Relaxed surfaces of Fe6Ge2B (P-62m)

Miller indices refer to the conventional cell with roughly a = 6.3 Å, c = 3.0 Å. A slab's termination, or an adsorbate's site, needn't be the most stable one. Unless it was free, the lattice is the bulk crystal's, which may come from another functional.

A (10-10) slab (2 B, 12 Fe and 4 Ge atoms, net moment 29.4 μB), relaxed in r2SCAN:
18
Lattice="2.9914 0 0 0 6.2868 0 0 0 23.6192" pbc="T T F"
Ge 0 3.191 7.037
Fe 1.496 1.186 7.216
Fe 0 5.532 7.753
Fe 1.496 3.942 9.038
Fe 0 1.503 9.071
B 1.496 6.26 9.086
Fe 0 5.533 10.393
Ge 0 3.146 10.875
Fe 1.496 1.141 11.101
Fe 1.496 4.285 12.518
Ge 0 0.003 12.744
Fe 0 2.389 13.226
B 1.496 3.116 14.533
Fe 0 4.646 14.549
Fe 1.496 0.798 14.581
Fe 0 2.389 15.866
Fe 1.496 4.33 16.403
Ge 0 0.047 16.583

A (11-20) slab (4 B, 24 Fe and 8 Ge atoms, net moment 58.6 μB), relaxed in r2SCAN with the first 15 atoms held:
36
Lattice="2.9914 0 0 0 10.889 0 0 0 25.8107" pbc="T T F"
Fe 1.496 3.427 10.542
Fe 1.496 7.462 10.542
Fe 1.496 0 10.893
Ge 0 1.815 11.707
B 1.496 5.445 11.707
Ge 0 9.074 11.707
Fe 0 4.151 12.454
Fe 0 6.738 12.454
Fe 0 0 13.357
Fe 1.496 2.017 13.686
Fe 1.496 8.872 13.686
Fe 1.496 5.445 14.037
B 1.496 0 14.85
Ge 0 3.63 14.85
Ge 0 7.259 14.85
Fe 0 0 7.028
Fe 1.496 1.87 7.479
Fe 1.496 9.019 7.479
Fe 1.496 5.445 8.224
Ge 0 3.598 8.365
Ge 0 7.291 8.365
B 1.496 0 8.591
Fe 0 1.312 9.328
Fe 0 9.577 9.328
Fe 0 5.445 10.165
Fe 0 1.293 15.623
Fe 0 9.597 15.623
Fe 0 5.445 16.523
Fe 1.496 3.387 16.799
Fe 1.496 7.502 16.799
Fe 1.496 0 17.169
B 1.496 5.445 18.117
Ge 0 1.737 18.18
Ge 0 9.152 18.18
Fe 0 4.108 18.601
Fe 0 6.781 18.601

A (11-21) slab (5 B, 30 Fe and 10 Ge atoms, net moment 73.6 μB), relaxed in r2SCAN with the first 15 atoms held:
45
Lattice="6.9622 0 0 -1.5532 6.7867 0 0 0 23.9451" pbc="T T F"
B 1.928 2.419 10.32
Fe 3.245 4.071 10.374
Ge 5.409 0.963 11.404
Ge -0.268 5.488 11.404
Fe 5.317 3.434 11.684
Fe 2.161 5.949 11.684
Fe 0.876 1.099 11.926
Fe 3.245 1.996 11.919
Fe 1.222 3.608 11.919
B 3.213 4.032 12.487
Fe 4.53 5.684 12.541
Ge 2.571 0.313 13.571
Ge -0.268 2.576 13.571
Fe 5 0.775 13.851
Fe -0.36 5.047 13.851
Ge 4.173 2.21 6.852
Ge 1.224 4.561 6.852
Fe 2.738 0.229 7.43
Fe -0.387 2.72 7.43
Fe 5.651 0.433 7.709
Fe 3.561 4.468 7.72
Fe -0.838 5.605 7.709
B 0.718 0.901 7.974
Fe 2.035 2.553 8.161
Ge 5.374 3.846 9.225
Ge 2.55 6.097 9.225
Fe 4.029 1.798 9.497
Fe 0.854 4.329 9.497
Fe 1.954 0.407 9.719
Fe -0.039 1.995 9.719
Fe 4.999 6.273 9.756
Fe 4.51 3.509 14.105
Fe 2.415 5.179 14.105
Fe 2.155 2.703 14.183
Fe 0.375 0.47 14.575
B 4.444 5.576 14.591
Fe 6.306 2.317 15.941
Fe 0.851 6.664 15.941
Fe 3.429 4.303 16.125
Fe 5.724 5.19 16.196
Fe 3.783 6.738 16.196
Ge 3.947 1.923 16.284
Ge 0.994 4.276 16.284
B 0.379 0.476 16.646
Fe 1.628 2.043 16.57

A (21-30) slab (5 B, 30 Fe and 10 Ge atoms, net moment 74 μB), relaxed in r2SCAN with the first 18 atoms held:
45
Lattice="2.9914 0 0 0 16.6333 0 0 0 24.8742" pbc="T T F"
B 1.496 5.94 10.653
Fe 1.496 0.44 10.882
Fe 0 7.352 11.142
Fe 0 11.599 11.244
Fe 1.496 13.642 11.186
Ge 0 2.376 11.339
Fe 0 4.811 11.631
Fe 1.496 9.68 11.948
Ge 0 15.445 12.025
B 1.496 11.881 12.711
Fe 1.496 6.381 12.94
Fe 1.496 2.949 13.243
Fe 0 13.292 13.2
Fe 0 0.906 13.302
Ge 0 8.317 13.397
Fe 0 10.752 13.689
Fe 1.496 15.62 14.006
Ge 0 4.752 14.083
Fe 0 16.468 7.074
Fe 1.496 1.82 7.239
Ge 0 3.748 7.68
Fe 1.496 14.684 7.855
B 1.496 0.101 8.601
Fe 0 1.504 9.095
Ge 0 13.098 9.075
Fe 0 5.639 9.167
Fe 1.496 7.571 9.215
Fe 1.496 11.249 9.332
Fe 0 15.539 9.57
Ge 0 9.446 9.787
Fe 1.496 3.722 9.853
B 1.496 1.171 14.762
Fe 1.496 12.336 14.967
Fe 0 2.601 15.272
Fe 1.496 8.911 15.266
Fe 0 6.847 15.37
Ge 0 14.239 15.632
Fe 0 0.036 15.775
Fe 1.496 4.846 16.077
Ge 0 10.804 16.288
Fe 1.496 1.685 16.916
B 1.496 7.148 16.928
Fe 0 8.557 17.17
Fe 0 5.921 17.659
Ge 0 3.502 17.764
